Relaxed surfaces of ZrNb2C2 (Immm)

Miller indices refer to the conventional cell with roughly a = 3.3 Å, b = 4.4 Å, c = 10.0 Å. A slab's termination, or an adsorbate's site, needn't be the most stable one. Unless it was free, the lattice is the bulk crystal's, which may come from another functional.

A (010) slab (8 C, 8 Nb and 4 Zr atoms), relaxed in RPBE:
20
Lattice="3.2667 0 0 0 10.0277 0 0 0 21.5959" pbc="T T F"
C 1.633 1.733 7.418
C 1.633 8.295 7.418
Nb 0 3.097 7.607
Nb 0 6.93 7.607
Zr 0 0 7.708
C 0 3.322 9.672
Zr 1.633 5.014 9.732
C 0 6.706 9.672
Nb 1.633 1.818 9.752
Nb 1.633 8.209 9.752
Nb 0 3.196 11.844
Nb 0 6.832 11.844
Zr 0 0 11.864
C 1.633 1.692 11.924
C 1.633 8.336 11.924
Zr 1.633 5.014 13.888
Nb 1.633 1.916 13.989
Nb 1.633 8.111 13.989
C 0 3.281 14.178
C 0 6.747 14.178

A (010) slab with CO added as an adsorbate (17 C, 16 Nb, 1 O and 8 Zr atoms), relaxed in RPBE with the first 20 atoms held:
42
Lattice="6.5334 0 0 0 10.0277 0 0 0 21.5959" pbc="T T F"
C 1.633 1.733 6.168
C 4.9 1.733 6.168
C 1.633 8.295 6.168
C 4.9 8.295 6.168
Nb 0 3.097 6.357
Nb 3.267 3.097 6.357
Nb 0 6.93 6.357
Nb 3.267 6.93 6.357
Zr 0 0 6.458
Zr 3.267 0 6.458
C 0 3.322 8.422
C 3.267 3.322 8.422
C 0 6.706 8.422
C 3.267 6.706 8.422
Nb 1.633 1.818 8.502
Nb 4.9 1.818 8.502
Zr 1.633 5.014 8.482
Zr 4.9 5.014 8.482
Nb 1.633 8.209 8.502
Nb 4.9 8.209 8.502
Zr 3.271 0 10.543
Zr 0.002 0 10.639
Nb 0.002 3.184 10.59
Nb 3.264 3.175 10.619
Nb 0.002 6.843 10.59
Nb 3.264 6.853 10.618
C 1.631 1.697 10.692
C 4.905 1.687 10.676
C 1.631 8.33 10.692
C 4.905 8.341 10.676
Zr 1.636 5.014 12.65
Zr 4.872 5.014 12.638
Nb 4.951 1.842 12.743
Nb 4.951 8.185 12.744
Nb 1.56 1.817 12.79
Nb 1.56 8.21 12.79
C 3.237 3.236 12.935
C 6.531 3.283 12.894
C 6.531 6.744 12.894
C 3.237 6.79 12.935
C 6.41 -0.001 13.075
O 1.047 0 13.929
